Relaxed point defects in Tl3Al13S21 (Cm)

Each is one defect in a periodic cell, named by the atoms that it adds and removes. Nearby atoms may have rearranged, and its site needn't be the most stable one. Unless it was free, the lattice is the bulk crystal's, which may come from another functional.

Tl in place of one S atom (Al26S41Tl7, charge +3), relaxed in r2SCAN:
74
Lattice="-2.2147 0 9.0484 -12.6884 -7.5086 -0.0101 12.6884 -7.5086 0.0101" pbc="T T T"
S -2.644 -9.907 0.016
S -2.643 -5.106 0.018
Tl -12.732 -7.505 0.391
Al -2.482 -11.862 1.448
Al -2.479 -3.153 1.447
Al -9.124 -9.289 2.048
Al -9.126 -5.731 2.048
Al -6.112 -11.206 2.062
Al -6.112 -3.815 2.061
Al 0.449 -11.159 2.162
Tl -4.366 -7.504 2.196
Al 0.451 -3.852 2.163
Tl 8.406 -7.513 2.481
S -0.87 -12.876 2.571
S -10.353 -7.511 2.568
S -0.867 -2.133 2.571
S 5.863 -9.314 2.67
S 5.866 -5.709 2.667
S 2.588 -11.319 2.833
S -7.034 -9.316 2.757
S -0.452 -9.253 2.847
S -0.452 -5.757 2.847
S -7.034 -5.703 2.759
S 2.59 -3.702 2.832
S -3.988 -10.948 2.901
Tl 2.49 -7.512 2.914
S -3.986 -4.063 2.903
Al 5.562 -9.424 4.853
Al 5.564 -5.597 4.851
Al -0.69 -9.424 5.022
Al -0.689 -5.59 5.023
Al -3.87 -11.464 5.116
Al 2.582 -11.251 5.132
Al 2.587 -3.769 5.131
Al -3.867 -3.55 5.118
Tl -11.975 -7.516 5.259
Tl -6.806 -7.51 5.467
S 3.513 -5.71 5.645
S 3.512 -9.313 5.65
S -2.764 -13.234 5.803
S -6.054 -11.271 5.769
S -2.884 -9.497 5.813
S -9.344 -9.314 5.804
S 0.236 -7.507 5.848
S 6.488 -7.509 5.821
Al 8.704 -7.504 5.793
S -9.349 -5.707 5.805
S -2.882 -5.516 5.815
S -6.051 -3.746 5.77
S -2.77 -1.777 5.809
S 0.385 -11.243 5.868
S 0.391 -3.775 5.867
Al -6.164 -11.481 8.021
Al -9.246 -9.306 8.026
Al -9.249 -5.715 8.026
Al -6.167 -3.535 8.021
Al 0.479 -11.04 8.149
Al -2.862 -9.508 8.088
Al 0.205 -7.507 8.125
Al -2.859 -5.503 8.09
Al 0.481 -3.975 8.149
Tl 3.972 -7.508 8.36
S -8.071 -7.509 8.601
S -8.28 -11.22 8.792
S -11.406 -9.445 8.785
S -2.008 -7.506 8.81
S -11.408 -5.571 8.786
S -8.28 -3.801 8.79
S -1.667 -11.24 8.868
S -1.665 -3.77 8.868
S 1.333 -9.203 8.969
S 7.192 -9.201 9.026
S 1.337 -5.812 8.968
S 7.194 -5.815 9.026

Tl in place of one S atom (Al26S41Tl7, charge -1), loosely relaxed in r2SCAN:
74
Lattice="-2.2147 0 9.0484 -12.6884 -7.5086 -0.0101 12.6884 -7.5086 0.0101" pbc="T T T"
Tl 0.069 -14.854 0.13
Al -2.813 -13.103 2.039
Al -2.788 -1.906 2.002
Al -6.069 -11.23 2.114
Al 0.166 -11.078 2.064
Al -9.054 -9.3 2.11
Tl -4.191 -7.129 2.123
Al -9.114 -5.617 2.1
Al -6.108 -3.754 2.085
Al 0.321 -3.754 2.113
Tl -1.439 -8.89 2.316
S -0.683 -13.125 2.619
S -10.242 -7.483 2.565
S -0.663 -1.847 2.638
S 5.708 -9.329 2.682
S 5.745 -5.671 2.663
S 2.39 -11.29 2.818
S -6.952 -9.327 2.799
S 8.843 -7.52 2.772
S -0.484 -5.698 2.803
S -7.039 -5.594 2.846
S -3.895 -3.751 2.835
S 2.49 -3.653 2.836
S -3.854 -11.218 2.878
Tl 2.824 -7.605 2.908
Al -0.837 -9.467 4.886
Al 5.604 -9.42 4.898
Al 5.607 -5.694 4.868
Tl -12.196 -7.319 5.02
Al -0.658 -5.648 4.99
Al 2.552 -11.206 5.113
Al 8.835 -7.545 5.07
Al 2.605 -3.833 5.139
Al -3.822 -3.537 5.115
Al -3.828 -11.492 5.186
S 3.55 -9.316 5.7
S 3.535 -5.768 5.653
S -2.839 -5.538 5.736
S -2.764 -13.298 5.83
S -6.031 -11.396 5.785
S -9.323 -9.389 5.835
S 0.268 -7.561 5.758
S 6.634 -7.549 5.757
S -9.333 -5.646 5.804
S -5.984 -3.729 5.805
S -2.743 -1.786 5.832
S 0.378 -11.214 5.866
Tl -6.533 -7.716 5.948
S 0.4 -3.847 5.892
S -2.907 -9.579 5.977
Al -9.301 -9.389 8.045
Al 0.293 -7.55 8.022
Al -9.286 -5.656 8.008
Al -2.942 -5.653 8.034
Al -6.08 -11.354 8.098
Al 0.361 -11.045 8.118
Al -5.971 -3.724 8.125
Al 0.393 -4.043 8.183
Al -3.026 -9.542 8.328
S -5.252 -9.355 8.48
S -5.052 -5.685 8.639
S -8.278 -7.522 8.664
S -1.902 -7.538 8.734
S -1.773 -11.398 8.762
S -8.248 -11.268 8.84
S -11.41 -5.501 8.83
S -8.157 -3.822 8.823
S -1.796 -3.843 8.829
S 1.33 -9.258 8.931
S 7.45 -9.296 8.866
S 1.356 -5.846 8.936
S 7.404 -5.735 8.897
S 1.242 -2.031 8.851
Tl 4.478 -7.531 8.951

Tl in place of one S atom (Al26S41Tl7, charge -3), loosely relaxed in r2SCAN:
74
Lattice="-2.2147 0 9.0484 -12.6884 -7.5086 -0.0101 12.6884 -7.5086 0.0101" pbc="T T T"
Al -2.802 -13.084 2.02
Al 0.296 -3.793 2.03
Al -2.88 -1.868 1.955
Al -6.063 -11.183 2.102
Al -9.033 -9.328 2.127
Tl -3.553 -7.175 2.098
Al -9.036 -5.688 2.15
Al -6.119 -3.682 2.077
Al 0.299 -11.31 2.174
S -0.725 -1.876 2.541
S -10.204 -7.512 2.595
S -0.7 -13.201 2.687
S 5.583 -9.306 2.669
S 8.788 -7.462 2.733
S 5.677 -5.577 2.663
S -6.948 -9.316 2.839
S -0.307 -5.755 2.786
S -6.951 -5.593 2.824
S -3.965 -3.644 2.767
S 2.462 -11.37 2.889
S -3.866 -11.222 2.861
S -0.532 -9.377 2.858
Tl 2.382 -7.4 2.883
S 2.445 -3.62 2.851
Al 5.509 -9.324 4.887
Al 5.569 -5.584 4.871
Tl -12.228 -7.686 4.965
Al 8.77 -7.537 5.021
Al -0.998 -5.677 4.97
Al -3.83 -11.534 5.133
Al -0.63 -9.444 5.052
Al 2.597 -11.224 5.2
Tl -3.515 -6.396 5.183
Al -3.779 -3.75 5.187
Al 2.507 -3.797 5.159
S 3.445 -9.257 5.685
S 6.58 -7.456 5.719
S 3.524 -5.686 5.685
S -2.798 -13.319 5.826
S -5.996 -11.296 5.808
S -2.767 -9.654 5.842
S -9.358 -9.368 5.835
S 0.352 -7.563 5.787
S -6.09 -3.559 5.797
S -2.81 -1.76 5.757
S 0.393 -11.275 5.934
S -9.333 -5.673 5.86
S 0.328 -3.881 5.859
Tl -6.397 -7.326 6.002
Al -3.039 -5.645 7.65
Al -9.279 -9.321 8.039
Al 0.21 -7.545 8.05
Al -5.973 -11.265 8.13
Al -2.896 -9.412 8.118
Al -9.267 -5.651 8.068
Al 0.335 -4.029 8.131
Al -6.041 -3.641 8.079
Al 0.375 -11.045 8.222
S -5.026 -9.335 8.645
Tl -2.48 -0.452 8.649
S -8.157 -11.176 8.83
S 7.346 -9.166 8.815
S -8.292 -7.494 8.803
S -5.036 -5.483 8.754
S -1.821 -3.832 8.776
S -8.242 -3.739 8.802
S -5.229 -13.189 8.871
S -1.801 -11.267 8.896
S -1.914 -7.543 8.862
S 1.301 -5.828 8.929
S -11.413 -5.505 8.88
S 1.285 -2.067 8.868
S 1.314 -9.234 8.96
Tl 4.264 -7.505 9.046

Tl in place of one S atom (Al26S41Tl7, charge +2, atomic moments summing to 0.4 μB), relaxed in r2SCAN:
74
Lattice="-2.2147 0 9.0484 -12.6884 -7.5086 -0.0101 12.6884 -7.5086 0.0101" pbc="T T T"
S -2.629 -9.876 0.045
S -2.628 -5.141 0.044
Tl 12.381 -7.502 0.128
Al -2.488 -11.87 1.464
Al -2.484 -3.144 1.461
Al -6.128 -11.195 2.09
Al -9.134 -9.275 2.058
Al -9.135 -5.743 2.058
Al -6.126 -3.822 2.087
Al 0.447 -11.167 2.175
Tl -4.367 -7.504 2.186
Al 0.449 -3.845 2.176
Tl 8.082 -7.508 2.321
S -10.378 -7.509 2.548
S -0.866 -12.879 2.57
S -0.864 -2.13 2.568
S 5.737 -9.376 2.721
S 5.737 -5.641 2.724
S -7.035 -9.285 2.752
S -7.034 -5.731 2.75
S 2.586 -11.325 2.85
S -4.001 -10.984 2.92
S -0.437 -9.251 2.864
S -0.435 -5.76 2.864
S -3.997 -4.032 2.917
S 2.587 -3.692 2.852
Tl 2.535 -7.507 2.965
Al 5.571 -9.384 4.93
Al 5.57 -5.637 4.933
Al -0.684 -9.427 5.038
Al -0.682 -5.587 5.038
Al -3.834 -11.506 5.141
Al 2.59 -11.25 5.149
Al 8.777 -7.508 5.134
Al -3.833 -3.509 5.138
Tl -12.075 -7.521 5.188
Al 2.592 -3.771 5.151
Tl -6.823 -7.505 5.459
S 3.504 -9.322 5.705
S 3.502 -5.701 5.705
S -6.041 -11.257 5.766
S -2.874 -9.504 5.828
S -9.355 -9.308 5.819
S -9.359 -5.714 5.816
S -2.87 -5.507 5.829
S -6.039 -3.763 5.763
S -2.785 -13.256 5.881
S 0.388 -11.246 5.882
S 0.248 -7.507 5.856
S 6.548 -7.51 5.85
S 0.391 -3.771 5.883
S -2.787 -1.76 5.881
Al -6.119 -11.454 8.013
Al -9.237 -9.313 8.039
Al -9.238 -5.705 8.036
Al -6.117 -3.565 8.011
Al -2.848 -9.503 8.105
Al 0.248 -7.507 8.133
Al -2.847 -5.51 8.105
Al 0.492 -11.036 8.161
Al 0.493 -3.979 8.163
Tl 4.124 -7.518 8.408
S -8.064 -7.508 8.601
S -8.238 -11.207 8.815
S -11.395 -9.449 8.794
S -1.975 -7.506 8.817
S -11.395 -5.564 8.795
S -8.235 -3.814 8.813
S -1.652 -11.234 8.88
S -1.652 -3.778 8.88
S 1.368 -9.207 8.969
S 7.259 -9.235 8.981
S 1.372 -5.809 8.968
S 7.258 -5.783 8.985

Tl in place of one S atom (Al26S41Tl7, charge -2, atomic moments summing to 0.4 μB), loosely relaxed in r2SCAN:
74
Lattice="-2.2147 0 9.0484 -12.6884 -7.5086 -0.0101 12.6884 -7.5086 0.0101" pbc="T T T"
Tl 6.519 -7.544 0.01
Tl -3.647 -7.353 1.887
Al -2.808 -13.111 2.025
Al 0.308 -3.805 2.035
Al 0.293 -11.3 2.149
Al -6.07 -11.212 2.081
Al -9.036 -9.335 2.097
Al -2.862 -1.927 2.078
Al -9.057 -5.692 2.158
Al -6.095 -3.741 2.187
S -10.218 -7.526 2.582
S -0.704 -1.906 2.613
S -0.692 -13.202 2.656
S 5.622 -9.343 2.714
S -0.293 -5.784 2.745
S 5.692 -5.613 2.66
S -3.871 -11.234 2.834
S -0.533 -9.367 2.829
S -6.949 -9.333 2.804
S 8.808 -7.492 2.79
S 2.468 -3.643 2.819
S 2.457 -11.366 2.888
Tl 2.498 -7.373 2.874
S -6.974 -5.653 2.86
S -3.935 -3.722 2.95
Al 5.518 -9.312 4.926
Al -0.871 -5.727 4.936
Al 5.577 -5.59 4.869
Al -0.625 -9.447 5.02
Tl -12.148 -7.614 4.997
Tl -3.505 -6.401 5.046
Al -3.842 -11.511 5.106
Al 8.779 -7.508 5.074
Al 2.521 -3.795 5.126
Al 2.589 -11.208 5.195
Al -3.856 -3.662 5.376
S 3.458 -9.259 5.722
S 3.526 -5.685 5.668
S -2.795 -13.271 5.841
S -6.004 -11.292 5.798
S -2.785 -9.595 5.783
S -9.361 -9.363 5.815
S 0.395 -7.574 5.757
S 6.585 -7.45 5.761
Tl -6.575 -7.366 5.828
S 0.336 -3.883 5.825
S 0.386 -11.266 5.928
S -9.336 -5.647 5.887
S -6.125 -3.573 5.875
S -2.812 -1.732 5.857
Al -3.066 -5.43 7.569
Al -9.277 -9.342 8.023
Al 0.216 -7.514 8.027
Al -5.978 -11.297 8.118
Al -2.901 -9.381 8.067
Al -9.278 -5.648 8.098
Al 0.341 -4.009 8.105
Al 0.372 -11.024 8.218
Al -6.074 -3.663 8.165
S -5.03 -9.354 8.607
S -1.966 -7.435 8.663
S -5.028 -5.525 8.705
S -8.165 -11.198 8.81
S -8.272 -7.506 8.754
S -1.813 -3.767 8.768
S 1.279 -2.042 8.834
Tl -2.48 -0.334 8.804
S -1.809 -11.227 8.869
S 7.344 -9.228 8.937
S 1.308 -5.804 8.906
S 7.431 -5.719 8.887
S -11.425 -5.493 8.888
S -8.242 -3.772 8.906
S 1.285 -9.204 8.973

Tl in place of one S atom (Al26S41Tl7, charge -4, atomic moments summing to 0.3 μB), loosely relaxed in r2SCAN:
74
Lattice="-2.2147 0 9.0484 -12.6884 -7.5086 -0.0101 12.6884 -7.5086 0.0101" pbc="T T T"
Al -2.809 -13.098 2.018
Tl -3.38 -7.114 1.959
Al -2.882 -1.878 1.979
Al -6.077 -11.189 2.101
Al -9.033 -9.324 2.098
Al -9.044 -5.68 2.143
Al 0.284 -3.764 2.081
Al -6.094 -3.703 2.082
Al 0.287 -11.311 2.167
S -10.207 -7.507 2.585
S -0.745 -1.84 2.604
S -0.713 -13.195 2.698
S 5.604 -9.321 2.656
S 8.779 -7.468 2.746
S 5.669 -5.589 2.658
S -0.558 -9.384 2.849
S -6.958 -9.329 2.845
Tl 2.208 -7.279 2.835
S -6.971 -5.585 2.839
S -3.939 -3.676 2.783
S 2.446 -11.369 2.891
S -3.877 -11.234 2.852
S -0.372 -5.676 2.912
S 2.45 -3.599 2.867
Al 5.534 -9.354 4.874
Al 5.554 -5.595 4.864
Al -0.634 -9.426 5.047
Tl -12.244 -7.772 5.008
Al 8.772 -7.546 5.034
Tl -3.628 -6.567 5.001
Al -3.838 -11.544 5.121
Al 2.595 -11.227 5.202
Al -1.118 -5.628 5.208
Al -3.69 -3.819 5.218
Al 2.516 -3.753 5.171
S 3.477 -9.278 5.693
S 6.575 -7.467 5.71
S 3.517 -5.662 5.695
S -2.807 -13.32 5.832
S -6 -11.316 5.803
S -2.778 -9.658 5.831
S 0.345 -7.559 5.779
S 0.343 -3.772 5.847
S -6.034 -3.567 5.785
S -2.803 -1.766 5.769
S 0.387 -11.263 5.927
S -9.291 -9.348 5.852
S -9.334 -5.672 5.869
Tl -6.38 -7.306 6.151
Al -2.829 -5.623 7.4
Al 0.156 -7.498 8.029
Al -5.983 -11.293 8.124
Al -2.896 -9.422 8.112
Al -9.287 -9.316 8.056
Al -9.256 -5.648 8.075
Al 0.24 -4.055 8.092
Al -5.967 -3.661 8.066
Al 0.374 -11.021 8.215
S -5.028 -9.373 8.634
S -4.886 -5.484 8.609
Tl -2.41 -0.562 8.698
S -8.162 -11.182 8.833
S 7.363 -9.173 8.837
S -8.179 -3.767 8.808
S -1.842 -3.705 8.848
S -1.801 -11.285 8.889
S 1.291 -9.199 8.941
S -1.949 -7.555 8.852
S -8.331 -7.49 8.868
S 1.275 -5.811 8.926
S 7.447 -5.703 8.882
S -11.407 -5.476 8.875
S 1.285 -2.096 8.858
Tl 4.184 -7.53 9.021
